Relaxed structures: In0.375Ga0.625As/In0.4375Al0.5625P on In0.375Ga0.625As(001)

Each layer is strained to the substrate's lattice, and an alloy is one quasirandom cell.

A superlattice of the two layers (Al14As24Ga15In19P24), relaxed in r2SCAN:
96
Lattice="8.2222 0 0 0 8.2222 0 0 0 33.8113" pbc="T T T"
Ga 8.208 4.168 0.631
Ga 4.126 4.162 0.695
Ga 4.126 8.163 0.709
In 8.206 8.17 0.699
As 2.044 4.199 2.03
As 6.179 4.221 2.062
As 2.16 8.125 2.158
As 6.06 8.11 2.192
In 2.091 2.092 3.582
In 6.132 2.094 3.585
Ga 2.088 6.12 3.572
Ga 6.138 6.122 3.609
As 0.01 6.158 4.93
As 4.104 6.056 5.044
As 0.002 2.046 5.101
As 4.11 2.163 5.214
In 0.004 4.147 6.605
Ga 4.109 4.149 6.616
In 0.004 8.17 6.612
In 4.109 8.182 6.612
As 2.157 4.129 8.102
As 6.067 4.13 8.098
As 2.056 8.216 8.221
As 6.169 8.214 8.216
Ga 2.088 2.098 9.533
Ga 6.136 2.097 9.532
Ga 2.086 6.135 9.528
Ga 6.137 6.135 9.527
As 0.001 6.062 10.843
As 0.002 2.176 10.883
As 4.111 6.163 10.93
As 4.11 2.062 10.974
Ga 4.11 4.143 12.336
In 0.003 8.206 12.333
Ga 4.11 8.193 12.331
Ga 0.002 4.149 12.36
As 2.078 4.198 13.739
As 6.146 4.192 13.729
As 2.165 8.141 13.804
As 6.058 8.147 13.793
Ga 2.118 6.156 15.241
Ga 6.109 6.155 15.213
In 2.127 2.073 15.275
In 6.097 2.073 15.274
As 8.209 6.169 16.511
As 0.001 2.052 16.743
As 4.132 6.156 16.73
As 4.112 2.054 16.967
Al 4.126 4.164 18.219
In 8.198 4.18 18.203
Al 4.127 8.161 18.237
In 8.2 8.15 18.211
P 2.16 4.233 19.546
P 6.053 4.134 19.626
P 2.149 8.099 19.577
P 6.068 8.197 19.656
In 2.104 2.072 20.921
Al 6.118 2.073 20.903
Al 2.103 6.148 20.934
Al 6.119 6.148 20.931
P 8.218 6.065 22.131
P 8.106 2.154 22.221
P 4.115 6.163 22.269
P 4.232 2.054 22.359
Al 4.141 4.137 23.575
Al 8.184 4.14 23.556
Al 4.144 8.192 23.578
In 8.181 8.191 23.568
P 2.061 4.108 24.779
P 2.163 0.003 24.868
P 6.152 4.221 24.897
P 6.049 8.114 24.987
In 2.116 2.077 26.328
In 6.113 2.077 26.328
In 2.114 6.145 26.323
Al 6.12 6.148 26.326
P 8.116 6.163 27.607
P 0.003 2.055 27.719
P 4.232 6.151 27.81
P 4.116 2.062 27.921
Al 4.145 4.135 29.143
In 8.178 4.142 29.143
Al 4.148 8.19 29.148
In 8.182 8.186 29.139
P 2.163 4.218 30.447
P 2.155 8.112 30.466
P 6.063 0.006 30.597
P 6.046 4.102 30.58
In 2.109 2.066 31.834
Al 2.106 6.152 31.813
Al 6.118 6.153 31.832
Al 6.115 2.068 31.882
P 0.003 6.085 33.009
P 8.131 2.142 33.163
P 4.11 6.166 33.156
P 4.203 2.049 33.31
